Relaxed structures from a DFT study of gaseous MeOH; name: methanol

They can include metastable forms and fragments. An ion may have rearranged or come apart. Learned potentials proposed many of the starting structures.

The cation of the molecule with SMILES CO (1 C, 4 H and 1 O atoms, charge +1, doublet), relaxed in ωB97X-D3(BJ):
6
pbc="F F F"
C -0.341 0.029 0.026
O 0.954 0.017 -0.371
H -0.541 -0.296 1.044
H -0.74 1.048 -0.243
H -0.919 -0.509 -0.777
H 1.586 -0.289 0.321
